Relaxed surfaces of CsNi27Ge9Te18 (P-6m2)

Miller indices refer to the conventional cell with roughly a = 11.7 Å, c = 10.7 Å. A slab's termination, or an adsorbate's site, needn't be the most stable one. Unless it was free, the lattice is the bulk crystal's, which may come from another functional.

A (0001) slab (1 Cs, 9 Ge, 27 Ni and 18 Te atoms), relaxed in r2SCAN+rVV10 with the first 36 atoms held:
55
Lattice="11.6867 0 0 -5.8434 10.121 0 0 0 24.3754" pbc="T T F"
Ge 1.948 1.124 10.781
Ge 5.843 1.125 10.781
Ge 9.739 1.124 10.781
Ni 0 2.249 10.781
Ni 3.895 2.249 10.781
Ni 7.792 2.249 10.781
Ge 0 4.505 10.781
Ge 3.896 4.498 10.781
Ge 7.791 4.498 10.781
Ni -1.946 5.624 10.781
Ni 1.946 5.624 10.781
Ni 5.843 5.623 10.781
Ge -1.942 7.869 10.781
Ge 1.942 7.869 10.781
Ge 5.843 7.872 10.781
Ni -3.896 8.997 10.781
Ni 0 8.994 10.781
Ni 3.896 8.997 10.781
Ni 0 0 12.132
Ni 3.911 0.007 12.112
Ni 7.775 0.007 12.112
Ni 1.962 3.384 12.112
Ni 5.843 3.374 12.119
Ni 9.725 3.384 12.112
Ni 0 6.747 12.124
Ni 3.894 6.73 12.112
Ni 7.793 6.73 12.112
Te 0 2.3 13.343
Te -3.852 8.971 13.343
Te 3.852 8.971 13.343
Te 3.899 2.251 13.372
Te 7.788 2.251 13.372
Te -1.949 5.622 13.372
Te 1.949 5.622 13.372
Te 5.843 5.619 13.372
Te 0 8.998 13.372
Te 0 2.248 8.205
Te 3.895 2.249 8.207
Te 7.792 2.249 8.207
Te -1.949 5.622 8.205
Te 1.949 5.622 8.205
Te 5.843 5.623 8.207
Te -3.897 8.997 8.205
Te 0 8.997 8.205
Te 3.897 8.997 8.205
Ni 0 6.747 9.45
Ni 0 0 9.456
Ni -1.947 3.374 9.452
Ni 1.947 3.374 9.452
Ni 5.843 3.374 9.453
Ni -3.895 6.748 9.452
Ni 3.895 6.748 9.452
Ni -1.948 10.12 9.452
Ni 1.948 10.12 9.452
Cs 0 0 16.193

A (11-20) slab (2 Cs, 18 Ge, 54 Ni and 36 Te atoms), relaxed in r2SCAN+rVV10:
110
Lattice="10.8086 0 0 0 20.242 0 0 0 26.2066" pbc="T T F"
Ni 0 11.115 8.043
Te 2.425 11.338 8.018
Te 8.384 11.338 8.018
Ge 0 2.048 8.098
Ni 0 4.353 8.056
Te 2.449 4.556 8.134
Te 8.359 4.556 8.134
Ge 0 8.814 8.127
Ge 0 15.556 8.108
Ni 0 17.863 8.087
Te 2.449 18.062 8.149
Te 8.359 18.062 8.149
Ni 1.226 6.64 8.45
Ni 9.583 6.64 8.45
Ni 1.235 13.416 8.465
Ni 9.573 13.416 8.465
Ni 1.226 20.142 8.465
Ni 9.582 20.142 8.465
Cs 5.404 10.336 9.919
Te 2.552 1.173 10.107
Te 8.257 1.173 10.107
Ge 0 5.542 10.125
Te 2.545 7.893 10.117
Te 8.264 7.893 10.117
Ni 1.321 10.159 10.14
Ni 9.487 10.159 10.14
Ge 0 12.289 10.116
Te 2.557 14.677 10.128
Te 8.252 14.677 10.128
Ni 0 1.16 10.246
Ni 1.313 3.417 10.162
Ni 9.496 3.417 10.162
Ni 0 7.883 10.248
Ni 0 14.637 10.242
Ni 1.306 16.913 10.173
Ni 9.503 16.913 10.173
Ge 0 19.057 10.157
Ni 1.347 0.015 12.138
Ni 9.462 0.015 12.138
Ge 0 2.308 12.148
Ni 0 4.542 12.138
Te 2.588 4.512 12.098
Te 8.22 4.512 12.098
Ge 0 9.062 12.129
Ni 0 11.293 12.133
Te 2.569 11.273 12.133
Te 8.239 11.273 12.133
Ge 0 15.795 12.144
Te 2.588 18.009 12.101
Te 8.221 18.009 12.101
Ni 1.358 6.762 12.159
Ni 9.451 6.762 12.159
Ni 1.352 13.529 12.159
Ni 9.457 13.529 12.159
Ni 0 18.031 12.164
Ni 1.352 3.408 14.047
Ni 9.457 3.408 14.047
Ni 0 7.91 14.042
Ni 1.358 16.883 14.048
Ni 9.451 16.883 14.048
Ni 0 1.172 14.074
Te 2.569 1.152 14.074
Te 8.239 1.152 14.074
Ge 0 5.674 14.062
Te 2.588 7.888 14.106
Te 8.221 7.888 14.106
Ni 1.347 10.136 14.068
Ni 9.462 10.136 14.068
Ge 0 12.429 14.059
Te 2.588 14.633 14.108
Te 8.22 14.633 14.108
Ni 0 14.663 14.068
Ge 0 19.183 14.077
Ni 0 4.516 15.964
Ni 1.306 6.792 16.034
Ni 9.503 6.792 16.034
Ge 0 8.936 16.049
Ni 0 11.281 15.961
Ni 1.313 13.538 16.045
Ni 9.496 13.538 16.045
Ni 0 18.004 15.958
Ni 1.321 0.038 16.066
Ni 9.487 0.038 16.066
Ge 0 2.168 16.09
Te 2.557 4.556 16.079
Te 8.252 4.556 16.079
Te 2.552 11.294 16.099
Te 8.257 11.294 16.099
Ge 0 15.663 16.081
Te 2.545 18.014 16.09
Te 8.264 18.014 16.09
Cs 5.404 0.215 16.288
Ni 1.235 3.295 17.742
Ni 9.573 3.295 17.742
Ni 1.226 10.021 17.742
Ni 9.582 10.021 17.742
Ni 1.226 16.761 17.756
Ni 9.583 16.761 17.756
Ge 0 5.435 18.098
Ni 0 7.742 18.119
Te 2.449 7.941 18.058
Te 8.359 7.941 18.058
Ge 0 12.169 18.108
Te 2.449 14.677 18.073
Te 8.359 14.677 18.073
Ge 0 18.935 18.08
Ni 0 0.994 18.164
Te 2.425 1.217 18.189
Te 8.384 1.217 18.189
Ni 0 14.474 18.15

A (11-21) slab (3 Cs, 27 Ge, 81 Ni and 54 Te atoms), relaxed in r2SCAN+rVV10 with the first 79 atoms held:
165
Lattice="15.9187 0 0 3.049 15.624 0 0 0 32.5548" pbc="T T F"
Ge 4.479 2.232 12.849
Ni 3.049 3.968 12.849
Ge 16.108 7.44 12.849
Ni 14.678 9.177 12.849
Ge 11.814 12.649 12.854
Ni 10.388 14.383 12.851
Te 14.346 4.538 13.331
Te 10.06 9.741 13.33
Te 5.821 14.928 13.344
Ni 6.824 1.237 13.47
Ni 2.512 6.463 13.48
Ni 14.15 11.646 13.496
Ni 2.132 1.756 13.92
Ni 13.769 6.971 13.926
Ni 9.476 12.177 13.924
Te 4.788 5.434 14.029
Te 9.098 0.211 14.08
Te 16.437 10.623 14.084
Ni 4.479 0.776 14.563
Ge 1.619 4.247 14.563
Ni 16.108 5.983 14.563
Ge 13.248 9.455 14.563
Ni 11.816 11.193 14.563
Ge 8.962 14.659 14.563
Te 11.492 6.549 15.041
Te 7.197 11.758 15.045
Te 15.766 1.364 15.096
Ni 3.966 3.267 15.205
Ni 15.586 8.468 15.199
Ni 11.299 13.678 15.201
Ni 15.193 3.795 15.645
Ni 10.925 8.99 15.629
Ni 6.626 14.186 15.655
Te 6.25 2.169 15.781
Te 1.945 7.436 15.794
Te 13.578 12.639 15.795
Ge 3.049 1.055 16.276
Ni 1.619 2.791 16.276
Ge 14.678 6.263 16.276
Ni 13.248 7.999 16.276
Ge 10.388 11.475 16.271
Ni 8.959 13.206 16.274
Te 8.649 8.614 16.733
Te 12.918 3.358 16.756
Te 4.339 13.77 16.761
Ni 5.384 0.051 16.921
Ni 1.081 5.284 16.91
Ni 12.732 10.478 16.895
Cs 6.718 5.534 17.133
Ni 12.356 5.794 17.344
Ni 0.714 0.579 17.37
Ni 8.044 11.019 17.355
Te 3.326 4.23 17.533
Te 15.009 9.447 17.505
Te 10.716 14.656 17.51
Ge 16.104 3.07 17.994
Ni 14.678 4.804 17.991
Ge 11.818 8.278 17.99
Ni 10.388 10.013 17.99
Ge 7.528 13.486 17.99
Ni 6.098 15.222 17.989
Te 14.35 0.162 18.471
Te 10.111 5.349 18.485
Te 5.766 10.583 18.471
Ni 2.521 2.068 18.636
Ni 14.163 7.282 18.61
Ni 9.851 12.508 18.621
Ni 13.766 2.598 19.064
Ni 9.471 7.801 19.06
Ni 5.19 13.016 19.067
Te 4.808 1.044 19.225
Te 16.437 6.256 19.22
Te 12.127 11.479 19.169
Ni 16.106 1.615 19.703
Ge 13.252 5.08 19.703
Ni 11.818 6.821 19.703
Ge 8.958 10.292 19.703
Ni 7.528 12.028 19.703
Ge 4.668 15.5 19.703
Te 2.899 3.876 8.138
Te 14.443 9.047 8.173
Te 10.223 14.291 8.171
Ni 6.555 0.855 9.037
Ni 2.252 6.047 9.022
Ni 13.855 11.248 9.032
Ge 6.161 3.325 9.319
Ni 4.696 5.114 9.276
Ge 1.817 8.475 9.27
Ni 16.278 10.263 9.26
Ge 13.495 13.706 9.306
Ni 12.041 15.503 9.302
Te 4.232 0.6 9.832
Te 15.846 5.795 9.834
Te 11.538 10.997 9.847
Ni 8.221 2.224 10.232
Ni 3.907 7.44 10.212
Ni 15.536 12.624 10.234
Ni 3.64 3.013 10.469
Te 6.182 6.629 10.527
Ni 15.224 8.186 10.493
Te 17.823 11.748 10.454
Ni 10.952 13.409 10.491
Te 10.49 1.387 10.55
Ge 7.442 0.176 11.102
Ge 3.163 5.391 11.091
Ge 14.766 10.57 11.087
Ni 5.921 1.961 11.179
Ni 1.622 7.158 11.167
Ni 13.238 12.349 11.171
Te 1.359 2.591 11.573
Te 12.95 7.738 11.612
Te 8.676 12.948 11.598
Cs 18.282 15.244 11.611
Ni 5.394 4.466 11.732
Ni 16.993 9.655 11.758
Ni 12.704 14.871 11.771
Ni 16.61 4.979 12.212
Ni 12.326 10.159 12.214
Ni 8.061 15.377 12.197
Te 7.673 3.447 12.306
Te 3.364 8.653 12.294
Te 14.955 13.832 12.332
Te 11.452 2.201 20.249
Te 2.866 12.602 20.247
Ni 15.596 4.109 20.339
Te 7.151 7.412 20.32
Ni 11.312 9.326 20.342
Ni 7.002 14.523 20.342
Ni 10.914 4.629 20.812
Ni 6.596 9.853 20.798
Ni 18.238 15.045 20.784
Te 13.583 8.204 20.928
Te 9.26 13.451 20.947
Te 1.927 3.019 20.956
Ni 13.264 3.625 21.378
Ni 8.973 8.842 21.382
Ni 4.665 14.038 21.375
Ge 14.71 1.791 21.46
Ge 10.423 7.005 21.46
Ge 6.119 12.203 21.452
Te 8.652 4.26 22.048
Te 4.335 9.462 22.022
Te 15.952 14.705 21.975
Ni 1.037 0.872 22.06
Ni 12.686 6.077 22.064
Ni 8.369 11.307 22.066
Ni 12.535 1.46 22.34
Ni 3.954 11.846 22.331
Ni 8.277 6.648 22.372
Cs 14.299 11.421 22.621
Te 14.932 5.027 22.71
Te 10.609 10.269 22.723
Te 6.326 15.44 22.71
Ge 11.891 3.684 23.247
Ge 3.283 14.063 23.237
Ni 14.684 0.221 23.258
Ni 10.42 5.463 23.277
Ge 7.595 8.87 23.26
Ni 6.11 10.64 23.263
Ni 14.225 2.805 23.525
Ni 9.949 8.032 23.527
Ni 5.624 13.215 23.518
Te 16.236 1.755 24.391
Te 11.986 7.008 24.389
Te 7.649 12.197 24.395

A (0001) slab (2 Cs, 18 Ge, 54 Ni and 36 Te atoms), relaxed in r2SCAN+rVV10:
110
Lattice="11.6867 0 0 0 20.242 0 0 0 27.1886" pbc="T T F"
Cs 0 20.235 8.117
Te 0 2.293 11.015
Te 3.899 2.251 11.001
Te 7.788 2.251 11.001
Te 1.953 5.633 11.005
Te 5.843 5.631 11.007
Te 9.733 5.633 11.005
Te 0 9.003 11.012
Te 3.899 9.006 11.009
Te 7.787 9.006 11.009
Te 1.949 12.371 11.023
Te 5.843 12.367 11.016
Te 9.738 12.371 11.023
Te 0 15.734 11.017
Te 3.901 15.734 11.02
Te 7.786 15.734 11.02
Te 1.986 19.089 11.022
Te 5.843 19.112 11.013
Te 9.701 19.089 11.022
Ni 5.843 3.377 12.248
Ni 0 20.24 12.229
Ni 3.905 0.005 12.257
Ni 7.782 0.005 12.257
Ni 1.96 3.383 12.252
Ni 9.727 3.383 12.252
Ni 0 6.748 12.251
Ni 3.896 6.756 12.253
Ni 7.791 6.756 12.253
Ni 1.948 10.119 12.263
Ni 5.843 10.122 12.267
Ni 9.738 10.119 12.263
Ni 0 13.492 12.27
Ni 3.901 13.49 12.267
Ni 7.786 13.49 12.267
Ni 1.95 16.85 12.267
Ni 5.843 16.867 12.262
Ni 9.737 16.85 12.267
Ge 1.947 1.124 13.592
Ge 5.843 1.125 13.587
Ge 9.74 1.124 13.592
Ni 0 2.248 13.595
Ni 3.894 2.249 13.59
Ni 7.792 2.249 13.59
Ge 0 4.5 13.61
Ge 3.896 4.498 13.584
Ge 7.791 4.498 13.584
Ni 1.948 5.623 13.585
Ni 5.843 5.625 13.582
Ni 9.739 5.623 13.585
Ge 1.946 7.871 13.562
Ge 5.843 7.874 13.587
Ge 9.741 7.871 13.562
Ni 0 8.997 13.594
Ni 3.897 8.998 13.585
Ni 7.79 8.998 13.585
Ge 0 11.246 13.601
Ge 3.897 11.245 13.597
Ge 7.79 11.245 13.597
Ni 1.949 12.37 13.599
Ni 5.843 12.369 13.593
Ni 9.738 12.37 13.599
Ge 1.947 14.619 13.604
Ge 5.843 14.621 13.578
Ge 9.74 14.619 13.604
Ni 0 15.746 13.607
Ni 3.895 15.744 13.603
Ni 7.791 15.744 13.603
Ge 0 17.995 13.602
Ge 3.897 17.992 13.626
Ge 7.789 17.992 13.626
Ni 1.947 19.119 13.603
Ni 5.843 19.118 13.594
Ni 9.74 19.119 13.603
Ni 0 0.001 14.921
Ni 1.943 3.369 14.921
Ni 5.843 3.371 14.919
Ni 9.744 3.369 14.921
Ni 0 6.746 14.926
Ni 3.894 6.729 14.922
Ni 7.793 6.729 14.922
Ni 1.939 10.126 14.931
Ni 9.748 10.126 14.931
Ni 0 13.498 14.941
Ni 3.883 13.504 14.936
Ni 7.803 13.504 14.936
Ni 1.948 16.877 14.936
Ni 5.843 16.869 14.938
Ni 9.739 16.877 14.936
Ni 3.895 20.24 14.926
Ni 7.792 20.24 14.926
Ni 5.843 10.119 14.96
Te 0 2.246 16.173
Te 3.895 2.25 16.166
Te 7.792 2.25 16.166
Te 1.943 5.613 16.168
Te 5.843 5.613 16.171
Te 9.744 5.613 16.168
Te 0 8.991 16.175
Te 3.858 8.968 16.167
Te 7.829 8.968 16.167
Te 1.944 12.372 16.187
Te 5.843 12.414 16.174
Te 9.742 12.372 16.187
Te 0 15.752 16.182
Te 3.89 15.754 16.184
Te 7.797 15.754 16.184
Te 1.944 19.127 16.179
Te 5.843 19.124 16.177
Te 9.743 19.127 16.179
Cs 5.843 10.114 19.071

A (11-22) slab (3 Cs, 27 Ge, 81 Ni and 54 Te atoms), relaxed in r2SCAN+rVV10 with the first 80 atoms held:
165
Lattice="15.9187 0 0 0 20.242 0 0 0 30.7667" pbc="T T F"
Cs 11.008 0 12.739
Ni 3.049 1.127 12.739
Ge 3.049 5.616 12.739
Ni 3.049 7.872 12.739
Ge 3.049 12.37 12.739
Ni 3.049 14.619 12.739
Ge 3.049 19.117 12.739
Ni 0.705 6.737 13.094
Ni 0.714 13.512 13.086
Ni 0.727 20.235 13.074
Te 6.239 4.499 13.318
Te 6.25 11.271 13.268
Te 6.235 17.991 13.321
Te 14.401 1.15 13.474
Te 14.346 7.87 13.485
Te 14.35 14.62 13.481
Ni 3.961 3.374 13.725
Ni 3.966 10.121 13.731
Ni 3.957 16.868 13.721
Ge 1.623 2.252 14.058
Ni 1.621 4.497 14.06
Ge 1.619 8.997 14.062
Ni 1.619 11.245 14.062
Ge 1.619 15.744 14.062
Ni 1.619 17.993 14.062
Ni 15.205 3.391 14.406
Ni 15.193 10.114 14.418
Ni 15.214 16.858 14.398
Te 4.808 1.123 14.642
Te 4.788 7.821 14.62
Te 4.808 14.623 14.641
Te 12.919 4.502 14.805
Te 12.918 11.244 14.805
Te 12.938 17.942 14.826
Ni 2.512 6.737 15.048
Ni 2.521 13.512 15.04
Ni 2.534 20.235 15.028
Ni 0.189 1.124 15.385
Ge 0.189 5.623 15.385
Ni 0.189 7.872 15.384
Ge 0.185 12.373 15.388
Ni 0.187 14.618 15.386
Ge 0.189 19.118 15.385
Ni 13.761 0 15.715
Ni 13.769 6.747 15.725
Ni 13.766 13.495 15.721
Te 3.377 4.499 15.965
Te 3.326 11.271 15.972
Te 3.381 17.991 15.961
Te 11.492 7.87 16.125
Te 11.487 14.62 16.128
Te 11.476 1.15 16.178
Ni 1.094 3.391 16.36
Ni 1.081 10.114 16.372
Ni 1.103 16.858 16.352
Ge 14.678 2.249 16.707
Ni 14.678 4.498 16.707
Ge 14.678 8.996 16.707
Cs 6.718 10.121 16.707
Ni 14.678 11.248 16.707
Ge 14.678 15.737 16.707
Ni 14.678 17.993 16.707
Ni 12.356 10.114 17.042
Ni 12.343 3.391 17.054
Ni 12.334 16.858 17.062
Te 1.961 1.15 17.235
Te 1.945 7.87 17.289
Te 1.949 14.62 17.286
Te 10.06 4.499 17.449
Te 10.111 11.271 17.442
Te 10.056 17.991 17.453
Ni 15.595 0 17.699
Ni 15.586 6.747 17.689
Ni 15.589 13.495 17.692
Ni 13.248 1.124 18.029
Ge 13.248 5.623 18.029
Ni 13.248 7.872 18.03
Ge 13.252 12.373 18.026
Ni 13.249 14.618 18.028
Ge 13.248 19.118 18.029
Te 4.397 1.155 8.245
Te 4.387 7.899 8.232
Te 4.417 14.663 8.237
Cs 15.296 10.154 8.682
Ni 4.957 3.245 9.354
Ni 4.965 9.99 9.351
Ni 4.981 16.742 9.365
Te 2.838 4.509 9.484
Te 2.875 11.298 9.452
Te 2.86 18.01 9.485
Ni 6.078 0.947 10.025
Ge 6.047 5.402 10.047
Ni 6.074 7.707 10.019
Ge 6.073 12.135 10.049
Ni 6.091 14.444 10.032
Ge 6.072 18.883 10.052
Ni 3.633 6.746 10.446
Ni 3.643 13.524 10.445
Ni 3.636 0.008 10.45
Te 1.339 1.103 10.829
Te 1.322 7.816 10.841
Te 1.333 14.608 10.831
Ni 6.597 3.271 11.202
Ni 6.604 9.984 11.193
Ni 6.615 16.742 11.219
Ge 4.526 2.142 11.384
Ge 4.526 8.89 11.387
Ni 4.453 11.23 11.45
Ge 4.538 15.639 11.396
Ni 4.458 4.48 11.454
Ni 4.469 17.98 11.458
Ni 2.126 3.378 11.749
Ni 2.115 10.127 11.736
Ni 2.14 16.874 11.748
Te 7.632 1.192 11.926
Te 7.669 7.902 11.89
Te 7.679 14.663 11.907
Te 15.778 4.5 12.165
Te 15.76 11.271 12.195
Te 15.788 17.992 12.158
Ni 5.392 6.727 12.383
Ni 5.393 13.51 12.394
Ni 5.379 20.233 12.407
Ni 10.909 6.74 18.369
Ni 10.911 13.506 18.36
Ni 10.887 20.234 18.387
Te 0.51 4.498 18.602
Te 0.506 11.248 18.611
Te 0.517 17.991 18.594
Te 8.618 1.165 18.88
Te 8.621 14.64 18.852
Ni 14.164 3.372 19.013
Te 8.62 7.847 18.953
Ni 14.162 10.123 19.016
Ni 14.162 16.873 19.011
Ni 11.833 4.482 19.314
Ni 11.84 11.231 19.317
Ni 11.824 17.98 19.307
Ge 11.768 2.137 19.39
Ge 11.768 8.881 19.381
Ge 11.757 15.635 19.37
Ni 9.698 9.978 19.534
Ni 9.681 16.725 19.544
Ni 9.7 3.24 19.55
Te 14.97 1.103 19.927
Te 14.969 7.856 19.926
Te 14.958 14.605 19.93
Ni 12.663 0.007 20.312
Ni 12.678 6.748 20.316
Ni 12.657 13.504 20.312
Ni 10.211 0.945 20.746
Ge 10.227 12.118 20.723
Ni 10.205 14.427 20.726
Ge 10.221 18.88 20.713
Ge 10.275 5.378 20.767
Ni 10.249 7.683 20.777
Te 13.454 4.504 21.279
Te 13.453 11.266 21.28
Te 13.437 18.002 21.273
Ni 11.332 3.234 21.418
Ni 11.341 9.988 21.405
Ni 11.316 16.731 21.398
Te 11.907 1.139 22.52
Te 11.958 7.913 22.525
Te 11.891 14.643 22.508

A (21-31) slab (3 Cs, 27 Ge, 81 Ni and 54 Te atoms), relaxed in r2SCAN+rVV10 with the first 73 atoms held:
165
Lattice="15.9187 0 0 -5.5308 22.2705 0 0 0 28.9303" pbc="T T F"
Te 10.529 0.94 12.325
Te -3.791 15.792 12.27
Te 3.326 8.36 12.351
Ni 5.91 1.602 12.66
Ni 5.384 4.153 12.72
Ni -1.241 9.025 12.664
Ni -1.756 11.579 12.694
Ni 7.528 16.449 12.662
Ni 7.006 19.014 12.708
Te 1.29 2.263 13.004
Ni 0.714 4.771 13.036
Te 10.111 9.669 13.019
Ni 9.471 12.188 13.013
Te 2.912 17.11 12.997
Ni 2.345 19.621 13.006
Ge 0.185 7.339 13.067
Ge 8.958 14.76 13.063
Ge 1.808 22.187 13.057
Te 7.667 3.298 13.528
Te 0.518 10.721 13.525
Te 9.284 18.147 13.526
Ni 3.049 3.959 13.864
Ni 2.521 6.511 13.924
Ni 11.818 11.382 13.864
Ni 11.305 13.955 13.914
Ni 4.668 18.806 13.865
Ni 4.152 21.361 13.894
Te 14.35 4.619 14.202
Ni 13.766 7.126 14.218
Te 7.186 12.078 14.248
Ni 6.613 14.57 14.22
Te 0.069 19.51 14.167
Ni -0.536 21.994 14.217
Ge 4.479 2.27 14.265
Ge 13.252 9.688 14.266
Ge 6.098 17.117 14.265
Te 4.808 5.651 14.732
Te -2.329 13.019 14.728
Te 6.43 20.499 14.726
Ni 6.802 1.464 15.105
Ni 0.187 6.317 15.066
Ni -0.329 8.882 15.114
Ni 8.958 13.738 15.066
Ni 8.42 16.311 15.108
Ni 1.808 21.162 15.067
Cs -1.861 16.606 15.267
Ni 2.141 2.062 15.421
Te 11.487 6.977 15.405
Ni 10.916 9.481 15.439
Te 4.339 14.401 15.402
Ni 3.776 16.907 15.413
Te -2.813 21.827 15.403
Ge 1.619 4.625 15.467
Ge 10.388 12.049 15.467
Ge 3.238 19.473 15.467
Te 9.078 0.59 15.876
Te 1.949 8.008 15.931
Te 10.665 15.429 15.957
Ni 4.479 1.247 16.268
Ni 3.957 3.811 16.314
Ni 13.249 8.67 16.267
Ni 12.723 11.221 16.327
Ni 6.098 16.093 16.271
Ni 5.583 18.647 16.301
Te -0.137 1.908 16.603
Ni -0.704 4.419 16.612
Te 8.629 9.331 16.61
Ni 8.053 11.839 16.642
Te 1.531 16.737 16.625
Ni 0.891 19.256 16.619
Ge -1.241 6.985 16.663
Ge 7.524 14.407 16.674
Ge 0.378 21.829 16.669
Te 5.945 0.276 8.072
Ni 5.274 2.539 8.522
Ni 7.686 1.749 8.956
Te 2.935 2.717 9.209
Ge 9.143 0.052 9.346
Te 11.809 10.141 9.275
Te 4.551 17.61 9.328
Ni 6.989 4.166 9.394
Ni 2.279 5.02 9.727
Ni 11.164 12.42 9.727
Ni 3.914 19.933 9.671
Te 9.255 3.444 9.766
Ni 4.611 4.313 10.15
Ni -2.375 11.621 10.18
Ni 6.35 19.072 10.15
Te 8.813 12.623 10.335
Te -0.06 5.141 10.43
Ge -0.937 9.898 10.537
Ge 7.82 17.356 10.541
Te 1.591 19.867 10.513
Ni 6.493 0.08 10.599
Ge 6.055 2.522 10.64
Ni 5.579 21.562 10.567
Ni 4.002 6.657 10.702
Ni -3.085 14.048 10.689
Ni -0.662 7.5 10.832
Ni 8.128 14.953 10.814
Te 6.332 5.933 10.949
Te -0.816 13.324 11.017
Te 7.844 20.814 11.047
Cs 6.675 9.726 11.191
Ni 1.646 6.707 11.402
Ni 10.447 14.145 11.406
Ni 8.267 1.808 11.522
Ni 3.268 21.507 11.501
Te 12.948 7.384 11.741
Ni 1.042 9.116 11.721
Te 5.807 14.828 11.717
Ni 9.814 16.551 11.717
Ni 3.574 2.431 11.795
Ni 12.367 9.883 11.806
Ni 5.182 17.314 11.822
Ge 4.796 19.752 11.836
Te -1.332 22.197 11.764
Ge 3.084 4.905 11.858
Ge 11.913 12.338 11.856
Te -0.923 10.361 17.146
Te 7.852 17.786 17.122
Te 6.168 2.931 17.198
Ni 1.061 6.137 17.446
Ni 10.397 11.013 17.424
Ni 3.264 18.446 17.426
Ni 9.807 13.573 17.487
Ni 2.667 21.034 17.501
Ni 1.663 3.377 17.566
Ni -1.759 21.58 17.619
Te 12.952 4.374 17.751
Ni 12.305 6.853 17.805
Te 5.807 11.783 17.822
Ni 5.213 14.233 17.776
Ge 11.851 9.275 17.936
Ge 4.723 16.69 17.958
Te -1.388 19.199 17.954
Ge 3.093 1.634 18.092
Te 3.217 5.176 18.296
Te 12.044 12.729 18.377
Te 4.925 20.165 18.353
Ni 5.447 0.96 18.505
Ni -1.279 5.897 18.741
Ni -1.819 8.534 18.674
Ni 6.978 15.972 18.664
Ni 9.637 9.13 18.838
Ni 7.568 13.188 18.846
Ni 0.395 20.657 18.778
Ni 2.53 16.572 18.861
Ge 0.15 4.141 19.107
Te 10.048 6.727 19.095
Te 2.95 14.171 19.116
Cs 10.776 1.681 19.227
Ge 9.028 11.461 19.242
Ge 1.871 18.942 19.196
Te 0.405 7.549 19.461
Te 9.143 14.989 19.491
Te 7.42 0.115 19.656
Ni 11.331 10.784 19.707
Ni 4.204 18.226 19.695
Ni 11.686 8.299 20.055
Ni 4.568 15.734 20.104
Ge 13.183 6.637 20.296
Ge 6.054 14.059 20.278
Te 13.381 9.936 20.748
Te 6.254 17.388 20.751
